Relaxed structures from a DFT study of interstitial N at the coincidence interface of Si-terminated CoSi2(111) with bcc Ta(110)

They can include metastable forms and reference structures, such as a clean host or a free molecule. Learned potentials proposed many of the starting structures, and made any amorphous part.

A periodic cell (Co40NSi80Ta64), relaxed in r2SCAN with the first 46 atoms held:
185
Lattice="-7.5171 6.51 0 -11.2757 -6.51 0 -0.9638 0.3663 21.6601" pbc="T T T"
Co -14.222 -3.535 0.444
Co -8.584 -0.28 0.444
Si -12.315 -4.67 0.644
Si -6.677 -1.415 0.644
Si -8.768 -4.629 0.677
Si -3.13 -1.374 0.677
Si -12.531 1.862 0.696
Si -6.893 5.117 0.696
Si -10.67 -1.389 0.8
Si -14.338 -1.29 0.833
Si -5.032 1.866 0.8
Si -8.7 1.965 0.833
Ta -9.664 -2.753 18.799
Ta -4.026 0.502 18.799
Ta -12.078 1.443 18.819
Ta -6.44 4.698 18.819
Ta -12.563 -4.245 18.931
Ta -6.924 -0.99 18.931
Ta -17.401 0.978 18.903
Ta -14.606 2.638 18.903
Ta -11.763 4.233 18.903
Ta -8.968 5.893 18.903
Ta -15.198 -3.142 18.991
Ta -12.2 -1.425 18.959
Ta -14.822 -0.315 18.952
Ta -9.559 0.113 18.991
Ta -6.562 1.83 18.959
Ta -9.183 2.94 18.952
Si -11.538 -5.493 20.914
Si -13.61 -2.161 20.919
Si -5.9 -2.238 20.914
Si -7.972 1.094 20.919
Si -15.421 1.192 20.938
Si -9.783 4.447 20.938
Si -9.727 -1.806 21.067
Si -11.273 0.977 21.098
Si -4.089 1.449 21.067
Si -5.635 4.232 21.098
Co -11.519 -3.186 21.329
Co -5.881 0.069 21.329
Co -7.893 -3.146 21.434
Co -13.409 0.112 21.387
Co -2.255 0.109 21.434
Co -7.771 3.367 21.387
Co -17.198 -0.037 21.517
Co -11.56 3.218 21.517
Si -10.673 -3.488 2.184
Si -6.95 -3.498 2.172
Si -16.337 -0.253 2.219
Si -12.574 -0.229 2.231
Si -5.031 -0.241 2.178
Si -1.309 -0.243 2.167
Si -10.681 2.99 2.222
Si -6.935 3.026 2.231
Si -14.589 -3.439 2.565
Si -8.939 -0.176 2.571
Co -12.616 -4.521 2.857
Co -6.974 -1.267 2.87
Co -3.186 -1.329 2.939
Co -8.836 -4.576 2.952
Co -12.601 1.934 2.951
Co -6.97 5.194 2.963
Co -14.476 -1.258 3.092
Co -10.771 -1.346 3.059
Co -5.146 1.893 3.062
Co -8.816 1.991 3.122
Si -10.737 -5.652 3.714
Si -5.087 -2.406 3.695
Si -12.617 -2.387 3.838
Si -8.83 -2.421 3.767
Si -3.183 0.829 3.752
Si -14.474 0.898 3.804
Si -8.829 4.145 3.823
Si -5.129 4.138 3.836
Si -10.76 0.889 3.856
Si -6.974 0.857 3.908
Si -12.603 -4.546 5.21
Si -6.968 -1.331 5.221
Si -3.161 -1.343 5.245
Si -8.838 -4.574 5.278
Si -10.76 -1.288 5.347
Si -12.61 1.916 5.278
Si -5.108 1.951 5.343
Si -6.985 5.175 5.294
Si -14.514 -1.287 5.37
Si -8.839 1.946 5.408
Co -10.769 -5.676 6.008
Co -5.098 -2.439 5.971
Co -3.147 0.889 6.03
Co -12.649 -2.398 6.128
Co -8.819 -2.353 6.056
Co -14.472 0.882 6.118
Co -5.113 4.099 6.132
Co -10.744 0.876 6.168
Co -8.844 4.121 6.154
Co -6.961 0.796 6.258
Si -4.982 -0.278 6.53
Si -10.703 -3.486 6.628
Si -16.394 -0.205 6.801
Si -14.516 -3.474 6.906
Si -6.987 -3.467 6.858
Si -12.623 -0.228 6.927
Si -8.914 -0.225 6.941
Si -1.36 -0.227 6.886
Si -6.984 3.036 6.933
Si -10.762 3.064 6.896
Si -5.201 -2.394 8.246
Si -10.846 -5.746 8.312
Si -8.888 -2.332 8.329
Si -3.24 0.916 8.297
Si -12.752 -2.371 8.384
Si -14.482 0.9 8.381
Si -10.796 0.91 8.431
Si -5.124 4.114 8.399
Si -8.904 4.181 8.414
Si -7.27 0.953 8.477
Co -5.351 -0.138 8.649
Co -10.848 -3.556 8.805
Co -16.395 -0.158 9.079
Co -7.033 -3.423 9.312
Co -7.002 3.05 9.327
Co -10.857 3.212 9.282
Co -14.567 -3.459 9.384
Co -12.585 -0.255 9.356
Co -1.498 -0.246 9.405
Si -9.025 -4.454 9.533
Co -9.031 -0.172 9.461
Si -3.661 -1.055 9.688
Si -5.133 1.748 9.692
Si -10.787 -1.639 9.783
Si -14.617 -1.18 9.841
Si -6.905 -1.176 9.829
Si -12.626 1.937 9.836
Si -8.997 2.139 9.846
Si -6.91 5.236 9.849
Si -12.529 -4.465 9.883
Ta -10.896 -3.588 11.829
Ta -13.599 -2.357 11.84
Ta -8.316 -1.837 11.817
Ta -5.365 -0.148 11.783
Ta -2.813 1.401 11.787
Ta -13.168 3.515 11.786
Ta -16.34 -0.863 11.877
Ta -13.377 0.458 11.876
Ta -7.981 0.934 11.854
Ta -15.686 1.932 11.859
Ta -10.638 2.15 11.867
Ta -5.239 2.768 11.932
Ta -7.828 3.759 11.852
Ta -7.927 6.567 11.856
Ta -10.851 -0.619 12.009
Ta -10.399 4.955 11.967
N -17.467 0.993 12.095
Ta -12.549 -4.316 14.221
Ta -15.086 -3.056 14.238
Ta -9.652 -2.667 14.231
Ta -12.267 -1.491 14.242
Ta -6.841 -1.027 14.206
Ta -14.833 -0.238 14.248
Ta -4.071 0.6 14.222
Ta -17.437 0.997 14.193
Ta -6.637 1.809 14.239
Ta -14.559 2.64 14.248
Ta -11.819 4.223 14.236
Ta -9.418 0.167 14.278
Ta -12.014 1.36 14.251
Ta -9.231 2.994 14.261
Ta -6.424 4.641 14.252
Ta -9.028 5.856 14.296
Ta -11.109 -3.51 16.537
Ta -5.481 -0.23 16.533
Ta -13.191 3.432 16.546
Ta -13.683 -2.282 16.586
Ta -8.255 -1.857 16.557
Ta -16.26 -1.032 16.565
Ta -10.865 -0.662 16.578
Ta -18.854 0.173 16.561
Ta -13.45 0.557 16.559
Ta -8.043 0.981 16.603
Ta -2.635 1.395 16.558
Ta -16.011 1.811 16.558
Ta -10.615 2.194 16.571
Ta -5.226 2.621 16.563
Ta -7.82 3.812 16.567
Ta -10.397 5.047 16.555

A periodic cell (Co40NSi80Ta64), relaxed in r2SCAN with the first 46 atoms held:
185
Lattice="-7.5171 6.51 0 -11.2757 -6.51 0 -0.9638 0.3663 21.6601" pbc="T T T"
Co -14.222 -3.535 0.444
Co -8.584 -0.28 0.444
Si -12.315 -4.67 0.644
Si -6.677 -1.415 0.644
Si -8.768 -4.629 0.677
Si -3.13 -1.374 0.677
Si -12.531 1.862 0.696
Si -6.893 5.117 0.696
Si -10.67 -1.389 0.8
Si -14.338 -1.29 0.833
Si -5.032 1.866 0.8
Si -8.7 1.965 0.833
Ta -9.664 -2.753 18.799
Ta -4.026 0.502 18.799
Ta -12.078 1.443 18.819
Ta -6.44 4.698 18.819
Ta -12.563 -4.245 18.931
Ta -6.924 -0.99 18.931
Ta -17.401 0.978 18.903
Ta -14.606 2.638 18.903
Ta -11.763 4.233 18.903
Ta -8.968 5.893 18.903
Ta -15.198 -3.142 18.991
Ta -12.2 -1.425 18.959
Ta -14.822 -0.315 18.952
Ta -9.559 0.113 18.991
Ta -6.562 1.83 18.959
Ta -9.183 2.94 18.952
Si -11.538 -5.493 20.914
Si -13.61 -2.161 20.919
Si -5.9 -2.238 20.914
Si -7.972 1.094 20.919
Si -15.421 1.192 20.938
Si -9.783 4.447 20.938
Si -9.727 -1.806 21.067
Si -11.273 0.977 21.098
Si -4.089 1.449 21.067
Si -5.635 4.232 21.098
Co -11.519 -3.186 21.329
Co -5.881 0.069 21.329
Co -7.893 -3.146 21.434
Co -13.409 0.112 21.387
Co -2.255 0.109 21.434
Co -7.771 3.367 21.387
Co -17.198 -0.037 21.517
Co -11.56 3.218 21.517
Si -10.674 -3.482 2.179
Si -6.951 -3.488 2.168
Si -16.328 -0.254 2.222
Si -12.577 -0.222 2.23
Si -5.031 -0.228 2.183
Si -1.31 -0.235 2.168
Si -10.686 3.004 2.221
Si -6.933 3.034 2.228
Si -14.584 -3.421 2.569
Si -8.946 -0.169 2.568
Co -8.836 -4.569 2.937
Co -12.615 -4.51 2.862
Co -6.976 -1.254 2.863
Co -3.19 -1.315 2.947
Co -12.607 1.946 2.954
Co -6.969 5.197 2.961
Co -14.463 -1.254 3.118
Co -10.784 -1.341 3.065
Co -5.138 1.916 3.064
Co -8.818 2.004 3.11
Si -10.732 -5.65 3.709
Si -8.826 -2.411 3.748
Si -5.093 -2.393 3.707
Si -3.186 0.846 3.757
Si -14.476 0.908 3.801
Si -10.762 0.905 3.836
Si -8.831 4.156 3.827
Si -12.614 -2.379 3.893
Si -6.971 0.878 3.882
Si -5.127 4.158 3.858
Si -12.597 -4.553 5.209
Si -8.827 -4.572 5.243
Si -6.967 -1.294 5.21
Si -10.752 -1.264 5.349
Si -3.172 -1.32 5.255
Si -12.625 1.939 5.281
Si -5.105 1.997 5.347
Si -6.99 5.192 5.291
Si -14.491 -1.282 5.402
Si -8.834 1.985 5.391
Co -10.755 -5.673 5.999
Co -5.118 -2.416 5.997
Co -8.801 -2.341 6.026
Co -3.15 0.924 6.041
Co -14.503 0.899 6.118
Co -10.731 0.912 6.129
Co -12.607 -2.429 6.237
Co -6.951 0.842 6.217
Co -8.851 4.149 6.163
Co -5.114 4.155 6.17
Si -4.986 -0.242 6.53
Si -10.636 -3.502 6.556
Si -14.55 -3.45 6.928
Si -7.009 -3.453 6.868
Si -16.407 -0.161 6.892
Si -12.625 -0.178 6.866
Si -8.891 -0.192 6.898
Si -1.361 -0.198 6.89
Si -10.77 3.092 6.887
Si -6.99 3.07 6.945
Si -10.879 -5.622 8.287
Si -5.24 -2.41 8.285
Si -8.91 -2.305 8.289
Si -3.268 0.959 8.311
Si -14.584 0.986 8.38
Si -10.794 0.979 8.394
Si -7.229 0.994 8.436
Si -8.928 4.213 8.427
Si -5.173 4.217 8.439
Si -12.933 -2.25 8.466
Co -11.025 -3.369 8.684
Co -5.331 -0.166 8.658
Co -12.66 -0.102 9.163
Co -16.501 0 9.268
Co -10.862 3.229 9.284
Co -14.684 -3.4 9.437
Co -7.158 -3.423 9.37
Co -1.485 -0.174 9.392
Co -8.969 -0.136 9.374
Co -7.008 3.076 9.354
Si -10.811 -1.398 9.555
Si -9.325 -4.254 9.738
Si -3.613 -1.044 9.669
Si -5.186 1.715 9.717
Si -6.912 -1.157 9.83
Si -12.667 1.977 9.84
Si -7.001 5.259 9.823
Si -12.582 -4.413 9.869
Si -14.605 -1.048 9.868
Si -9.011 2.143 9.856
Ta -11.067 -3.333 11.812
Ta -8.277 -1.966 11.79
Ta -10.586 -0.468 11.842
Ta -5.34 -0.227 11.792
Ta -18.864 0.259 11.813
Ta -7.933 0.926 11.815
Ta -2.732 1.243 11.795
Ta -13.245 3.456 11.828
Ta -13.964 -2.546 11.888
Ta -16.346 -1.026 11.857
Ta -13.337 0.378 11.877
Ta -10.674 2.254 11.879
Ta -7.844 3.825 11.862
Ta -15.932 1.709 11.952
Ta -5.313 2.65 11.987
Ta -10.346 4.991 11.956
N -12.275 -1.541 12.109
Ta -12.528 -4.343 14.217
Ta -9.652 -2.694 14.209
Ta -12.251 -1.49 14.203
Ta -6.848 -1.073 14.2
Ta -4.057 0.546 14.232
Ta -17.442 0.982 14.203
Ta -12.014 1.362 14.239
Ta -14.591 2.589 14.221
Ta -11.813 4.207 14.229
Ta -8.971 5.868 14.24
Ta -15.132 -3.123 14.327
Ta -14.878 -0.27 14.263
Ta -9.394 0.17 14.257
Ta -6.662 1.768 14.259
Ta -9.219 3.009 14.256
Ta -6.425 4.639 14.252
Ta -11.113 -3.497 16.533
Ta -8.264 -1.872 16.549
Ta -5.479 -0.264 16.536
Ta -18.835 0.176 16.536
Ta -16.018 1.788 16.532
Ta -13.209 3.413 16.539
Ta -13.689 -2.292 16.619
Ta -16.256 -1.055 16.582
Ta -10.847 -0.655 16.583
Ta -13.444 0.536 16.554
Ta -8.041 0.97 16.599
Ta -2.625 1.377 16.559
Ta -10.616 2.2 16.569
Ta -5.239 2.59 16.582
Ta -7.824 3.813 16.556
Ta -10.39 5.045 16.552

A periodic cell (Co40NSi80Ta64), relaxed in r2SCAN with the first 46 atoms held:
185
Lattice="-7.5171 6.51 0 -11.2757 -6.51 0 -0.9638 0.3663 21.6601" pbc="T T T"
Co -14.222 -3.535 0.444
Co -8.584 -0.28 0.444
Si -12.315 -4.67 0.644
Si -6.677 -1.415 0.644
Si -8.768 -4.629 0.677
Si -3.13 -1.374 0.677
Si -12.531 1.862 0.696
Si -6.893 5.117 0.696
Si -10.67 -1.389 0.8
Si -14.338 -1.29 0.833
Si -5.032 1.866 0.8
Si -8.7 1.965 0.833
Ta -9.664 -2.753 18.799
Ta -4.026 0.502 18.799
Ta -12.078 1.443 18.819
Ta -6.44 4.698 18.819
Ta -12.563 -4.245 18.931
Ta -6.924 -0.99 18.931
Ta -17.401 0.978 18.903
Ta -14.606 2.638 18.903
Ta -11.763 4.233 18.903
Ta -8.968 5.893 18.903
Ta -15.198 -3.142 18.991
Ta -12.2 -1.425 18.959
Ta -14.822 -0.315 18.952
Ta -9.559 0.113 18.991
Ta -6.562 1.83 18.959
Ta -9.183 2.94 18.952
Si -11.538 -5.493 20.914
Si -13.61 -2.161 20.919
Si -5.9 -2.238 20.914
Si -7.972 1.094 20.919
Si -15.421 1.192 20.938
Si -9.783 4.447 20.938
Si -9.727 -1.806 21.067
Si -11.273 0.977 21.098
Si -4.089 1.449 21.067
Si -5.635 4.232 21.098
Co -11.519 -3.186 21.329
Co -5.881 0.069 21.329
Co -7.893 -3.146 21.434
Co -13.409 0.112 21.387
Co -2.255 0.109 21.434
Co -7.771 3.367 21.387
Co -17.198 -0.037 21.517
Co -11.56 3.218 21.517
Si -10.671 -3.483 2.179
Si -6.948 -3.488 2.166
Si -16.327 -0.256 2.223
Si -12.579 -0.224 2.231
Si -5.037 -0.229 2.182
Si -1.313 -0.236 2.167
Si -10.689 2.999 2.223
Si -6.942 3.031 2.229
Si -14.595 -3.426 2.568
Si -8.956 -0.174 2.569
Co -8.827 -4.568 2.939
Co -12.619 -4.507 2.859
Co -6.981 -1.254 2.863
Co -3.193 -1.317 2.943
Co -12.609 1.941 2.957
Co -6.972 5.194 2.958
Co -14.467 -1.259 3.121
Co -10.789 -1.345 3.069
Co -5.152 1.912 3.066
Co -8.827 1.994 3.117
Si -10.73 -5.649 3.684
Si -5.096 -2.396 3.702
Si -3.191 0.843 3.742
Si -8.831 -2.412 3.756
Si -14.472 0.899 3.818
Si -8.835 4.152 3.815
Si -12.62 -2.38 3.901
Si -10.77 0.898 3.855
Si -6.982 0.873 3.902
Si -5.132 4.153 3.862
Si -12.6 -4.557 5.205
Si -8.807 -4.572 5.245
Si -6.973 -1.3 5.208
Si -3.18 -1.325 5.249
Si -12.631 1.931 5.286
Si -5.132 1.99 5.346
Si -6.993 5.179 5.29
Si -14.493 -1.284 5.403
Si -10.762 -1.267 5.352
Si -8.852 1.964 5.401
Co -10.737 -5.675 5.958
Co -5.126 -2.42 5.987
Co -8.805 -2.332 6.042
Co -3.17 0.928 6.016
Co -14.493 0.887 6.148
Co -8.86 4.134 6.144
Co -10.756 0.893 6.161
Co -5.12 4.142 6.178
Co -12.609 -2.429 6.255
Co -6.973 0.826 6.256
Si -10.635 -3.515 6.534
Si -4.994 -0.249 6.52
Si -1.36 -0.192 6.825
Si -7.014 -3.457 6.873
Si -14.551 -3.449 6.908
Si -16.407 -0.173 6.887
Si -12.633 -0.191 6.934
Si -8.921 -0.193 6.932
Si -10.784 3.085 6.886
Si -7.005 3.062 6.954
Si -10.848 -5.625 8.23
Si -5.261 -2.395 8.274
Si -8.923 -2.29 8.311
Si -3.3 0.991 8.28
Si -14.577 0.968 8.409
Si -10.825 0.959 8.431
Si -8.952 4.226 8.405
Si -5.177 4.19 8.446
Si -12.922 -2.278 8.474
Si -7.288 0.99 8.475
Co -5.378 -0.15 8.64
Co -11.002 -3.389 8.66
Co -1.468 -0.111 9.191
Co -12.652 -0.168 9.319
Co -16.496 -0.02 9.272
Co -10.896 3.229 9.261
Co -7.165 -3.421 9.371
Co -7.028 3.07 9.364
Co -14.689 -3.391 9.5
Co -9.046 -0.112 9.457
Si -3.606 -1.017 9.598
Si -9.3 -4.296 9.696
Si -10.825 -1.497 9.686
Si -5.2 1.723 9.701
Si -6.955 -1.158 9.837
Si -12.685 1.998 9.829
Si -7.005 5.243 9.76
Si -12.58 -4.397 9.853
Si -14.623 -1.075 9.855
Si -9.027 2.205 9.873
Ta -18.585 0.358 11.678
Ta -10.981 -3.389 11.781
Ta -13.619 -2.393 11.843
Ta -8.351 -1.889 11.818
Ta -5.388 -0.172 11.766
Ta -7.978 0.934 11.83
Ta -2.615 1.181 11.812
Ta -10.691 2.081 11.85
Ta -13.294 3.452 11.842
Ta -16.213 -1.12 11.869
Ta -13.434 0.487 11.88
Ta -15.925 1.746 11.945
Ta -7.879 3.92 11.887
Ta -10.634 4.78 11.907
Ta -10.873 -0.616 11.983
Ta -5.227 2.64 11.975
N -8.965 5.851 12.143
Ta -12.473 -4.307 14.194
Ta -15.057 -3.122 14.245
Ta -9.671 -2.683 14.229
Ta -12.279 -1.489 14.248
Ta -6.88 -1.049 14.205
Ta -4.067 0.552 14.222
Ta -17.408 0.977 14.222
Ta -6.648 1.792 14.218
Ta -14.609 2.604 14.249
Ta -9.242 2.983 14.249
Ta -6.37 4.627 14.241
Ta -8.954 5.871 14.194
Ta -14.846 -0.279 14.255
Ta -9.427 0.163 14.261
Ta -12.043 1.352 14.256
Ta -11.852 4.197 14.274
Ta -11.112 -3.504 16.536
Ta -5.479 -0.248 16.543
Ta -2.621 1.372 16.544
Ta -16.016 1.797 16.547
Ta -13.685 -2.297 16.593
Ta -8.268 -1.86 16.552
Ta -16.249 -1.056 16.572
Ta -10.863 -0.66 16.578
Ta -18.818 0.175 16.559
Ta -13.455 0.54 16.557
Ta -8.04 0.978 16.59
Ta -10.614 2.199 16.571
Ta -5.225 2.596 16.561
Ta -13.212 3.42 16.55
Ta -7.817 3.821 16.552
Ta -10.393 5.044 16.56

A periodic cell (Co40NSi80Ta64), relaxed in r2SCAN with the first 46 atoms held:
185
Lattice="-7.5171 6.51 0 -11.2757 -6.51 0 -0.9638 0.3663 21.6601" pbc="T T T"
Co -14.222 -3.535 0.444
Co -8.584 -0.28 0.444
Si -12.315 -4.67 0.644
Si -6.677 -1.415 0.644
Si -8.768 -4.629 0.677
Si -3.13 -1.374 0.677
Si -12.531 1.862 0.696
Si -6.893 5.117 0.696
Si -10.67 -1.389 0.8
Si -14.338 -1.29 0.833
Si -5.032 1.866 0.8
Si -8.7 1.965 0.833
Ta -9.664 -2.753 18.799
Ta -4.026 0.502 18.799
Ta -12.078 1.443 18.819
Ta -6.44 4.698 18.819
Ta -12.563 -4.245 18.931
Ta -6.924 -0.99 18.931
Ta -17.401 0.978 18.903
Ta -14.606 2.638 18.903
Ta -11.763 4.233 18.903
Ta -8.968 5.893 18.903
Ta -15.198 -3.142 18.991
Ta -12.2 -1.425 18.959
Ta -14.822 -0.315 18.952
Ta -9.559 0.113 18.991
Ta -6.562 1.83 18.959
Ta -9.183 2.94 18.952
Si -11.538 -5.493 20.914
Si -13.61 -2.161 20.919
Si -5.9 -2.238 20.914
Si -7.972 1.094 20.919
Si -15.421 1.192 20.938
Si -9.783 4.447 20.938
Si -9.727 -1.806 21.067
Si -11.273 0.977 21.098
Si -4.089 1.449 21.067
Si -5.635 4.232 21.098
Co -11.519 -3.186 21.329
Co -5.881 0.069 21.329
Co -7.893 -3.146 21.434
Co -13.409 0.112 21.387
Co -2.255 0.109 21.434
Co -7.771 3.367 21.387
Co -17.198 -0.037 21.517
Co -11.56 3.218 21.517
Si -10.668 -3.493 2.18
Si -6.948 -3.498 2.167
Si -16.324 -0.266 2.222
Si -12.573 -0.23 2.231
Si -5.032 -0.237 2.181
Si -1.311 -0.243 2.17
Si -10.689 2.993 2.222
Si -6.937 3.023 2.231
Si -14.581 -3.434 2.57
Si -8.949 -0.182 2.569
Co -8.826 -4.586 2.941
Co -12.611 -4.519 2.865
Co -6.976 -1.264 2.862
Co -3.193 -1.327 2.948
Co -12.607 1.936 2.959
Co -6.969 5.186 2.957
Co -10.781 -1.354 3.068
Co -14.457 -1.266 3.119
Co -5.138 1.905 3.061
Co -8.826 1.989 3.114
Si -10.728 -5.663 3.703
Si -8.823 -2.427 3.748
Si -5.093 -2.405 3.716
Si -3.186 0.833 3.756
Si -14.467 0.888 3.822
Si -8.834 4.144 3.823
Si -12.611 -2.393 3.9
Si -10.766 0.888 3.852
Si -6.973 0.867 3.874
Si -5.125 4.144 3.852
Si -12.598 -4.576 5.209
Si -8.81 -4.606 5.246
Si -6.962 -1.31 5.207
Si -3.18 -1.342 5.258
Si -12.625 1.919 5.286
Si -5.104 1.975 5.342
Si -6.988 5.165 5.285
Si -14.479 -1.302 5.405
Si -10.746 -1.289 5.352
Si -8.854 1.955 5.399
Co -10.751 -5.702 5.989
Co -8.786 -2.37 6.026
Co -5.121 -2.437 6.013
Co -3.154 0.9 6.04
Co -12.595 -2.451 6.245
Co -6.955 0.825 6.2
Co -14.483 0.87 6.155
Co -10.755 0.873 6.158
Co -8.855 4.124 6.154
Co -5.107 4.133 6.159
Si -10.622 -3.531 6.53
Si -4.994 -0.256 6.541
Si -14.545 -3.476 6.925
Si -6.997 -3.486 6.878
Si -16.402 -0.19 6.883
Si -12.629 -0.218 6.941
Si -8.889 -0.223 6.88
Si -1.364 -0.221 6.873
Si -10.771 3.062 6.894
Si -6.987 3.053 6.931
Si -10.874 -5.676 8.271
Si -5.248 -2.442 8.306
Si -8.881 -2.35 8.288
Si -3.27 0.927 8.308
Si -14.556 0.931 8.419
Si -10.808 0.904 8.426
Si -7.207 0.986 8.415
Si -8.925 4.199 8.414
Si -5.167 4.172 8.426
Si -12.906 -2.306 8.465
Co -10.997 -3.429 8.653
Co -5.335 -0.195 8.675
Co -16.488 -0.043 9.248
Co -12.665 -0.217 9.339
Co -8.954 -0.174 9.268
Co -6.991 3.066 9.345
Co -10.869 3.191 9.269
Co -14.665 -3.443 9.428
Co -1.487 -0.208 9.382
Co -7.143 -3.489 9.456
Si -10.778 -1.511 9.633
Si -9.291 -4.319 9.672
Si -3.607 -1.08 9.659
Si -5.189 1.687 9.741
Si -12.577 -4.445 9.833
Si -8.995 2.16 9.79
Si -6.988 5.247 9.821
Si -6.914 -1.201 9.863
Si -14.661 -1.146 9.852
Si -12.61 1.949 9.858
Ta -7.712 1.086 11.692
Ta -11.006 -3.464 11.762
Ta -8.429 -1.744 11.82
Ta -5.276 -0.25 11.787
Ta -18.895 0.25 11.823
Ta -13.6 0.588 11.839
Ta -2.701 1.322 11.809
Ta -13.239 3.491 11.815
Ta -13.69 -2.361 11.87
Ta -16.331 -0.993 11.879
Ta -11.21 -0.718 11.928
Ta -10.575 2.069 11.891
Ta -7.8 3.87 11.874
Ta -10.337 4.972 11.942
Ta -16.027 1.807 11.973
Ta -5.189 2.713 11.972
N -9.436 0.179 12.159
Ta -12.522 -4.316 14.21
Ta -9.712 -2.675 14.228
Ta -6.827 -1.042 14.189
Ta -9.419 0.18 14.212
Ta -4.035 0.565 14.224
Ta -17.459 0.992 14.233
Ta -12.078 1.372 14.237
Ta -6.611 1.803 14.244
Ta -14.622 2.65 14.223
Ta -11.801 4.205 14.194
Ta -8.975 5.875 14.237
Ta -15.085 -3.08 14.277
Ta -12.333 -1.488 14.298
Ta -14.887 -0.223 14.258
Ta -9.203 3.016 14.255
Ta -6.402 4.656 14.253
Ta -11.121 -3.499 16.546
Ta -8.267 -1.847 16.547
Ta -5.474 -0.246 16.535
Ta -18.847 0.177 16.546
Ta -16.025 1.816 16.544
Ta -13.201 3.428 16.528
Ta -10.393 5.043 16.54
Ta -13.697 -2.284 16.607
Ta -16.263 -1.036 16.57
Ta -10.873 -0.654 16.587
Ta -13.459 0.56 16.562
Ta -8.028 0.988 16.616
Ta -2.631 1.382 16.552
Ta -10.612 2.193 16.562
Ta -5.22 2.607 16.576
Ta -7.818 3.818 16.558
